Relaxed surfaces of TiZr4C5 (R-3m)

Miller indices refer to the conventional cell with roughly a = 3.3 Å, c = 80.2 Å. A slab's termination, or an adsorbate's site, needn't be the most stable one. Unless it was free, the lattice is the bulk crystal's, which may come from another functional.

A (0 1 -1 20) slab (50 C, 10 Ti and 40 Zr atoms), relaxed in r2SCAN:
100
Lattice="3.286 0 0 0 32.7799 0 0 0 24.5798" pbc="T T F"
C 0 0.045 7.499
C 0 26.102 7.544
C 0 29.458 7.503
Zr 1.643 1.734 7.589
C 0 3.406 7.603
C 0 19.403 7.631
C 0 22.753 7.589
Zr 1.643 24.427 7.627
Zr 1.643 27.778 7.582
Zr 1.643 31.14 7.551
C 0 16.044 7.677
Zr 1.643 17.727 7.712
Zr 1.643 21.08 7.67
Zr 1.643 5.07 7.781
C 0 12.671 7.808
Zr 1.643 14.361 7.775
C 0 6.693 7.904
C 0 9.644 8.007
Ti 1.643 11.138 8.037
Ti 1.643 8.152 8.107
Zr 0 0.023 9.837
C 1.643 1.691 9.834
C 1.643 27.795 9.838
C 1.643 31.134 9.804
Zr 0 3.355 9.943
C 1.643 21.114 9.927
Zr 0 22.785 9.94
C 1.643 24.455 9.884
Zr 0 26.126 9.896
Zr 0 29.465 9.851
C 1.643 5.005 10.028
C 1.643 14.451 10.027
Zr 0 16.111 10.028
C 1.643 17.776 9.969
Zr 0 19.444 9.983
Ti 0 6.521 10.126
C 1.643 11.132 10.097
Zr 0 12.798 10.104
C 1.643 8.057 10.157
Ti 0 9.592 10.176
C 0 0.024 12.165
Zr 1.643 1.687 12.182
C 0 3.349 12.246
C 0 26.153 12.246
Zr 1.643 27.819 12.223
C 0 29.481 12.2
Zr 1.643 31.141 12.176
Ti 1.643 4.889 12.253
C 0 6.427 12.29
Ti 1.643 7.964 12.327
C 0 9.505 12.334
C 0 19.481 12.334
Zr 1.643 21.148 12.312
C 0 22.817 12.29
Zr 1.643 24.486 12.268
Zr 1.643 11.167 12.398
C 0 12.83 12.415
Zr 1.643 14.493 12.404
C 0 16.152 12.379
Zr 1.643 17.815 12.357
Ti 0 3.262 14.404
C 1.643 4.797 14.423
Zr 0 0.056 14.475
C 1.643 1.722 14.482
Ti 0 6.333 14.454
C 1.643 7.849 14.552
Zr 0 9.498 14.637
Zr 0 22.849 14.639
Zr 0 26.19 14.597
C 1.643 27.858 14.61
Zr 0 29.523 14.552
C 1.643 31.183 14.553
C 1.643 11.163 14.746
Zr 0 12.83 14.742
Zr 0 16.169 14.729
C 1.643 17.838 14.741
Zr 0 19.508 14.684
C 1.643 21.179 14.696
C 1.643 24.52 14.652
C 1.643 14.5 14.776
Ti 1.643 1.716 16.543
Ti 1.643 4.702 16.473
C 0 3.21 16.572
C 0 6.161 16.676
C 0 0.183 16.772
Zr 1.643 7.784 16.799
Zr 1.643 31.273 16.805
Zr 1.643 24.554 16.91
C 0 26.231 16.949
Zr 1.643 27.907 16.867
C 0 29.59 16.903
C 0 9.448 16.977
Zr 1.643 11.12 16.991
Zr 1.643 14.494 17.028
Zr 1.643 17.856 16.998
C 0 19.532 17.036
Zr 1.643 21.206 16.953
C 0 22.881 16.991
C 0 12.809 17.081
C 0 16.176 17.077
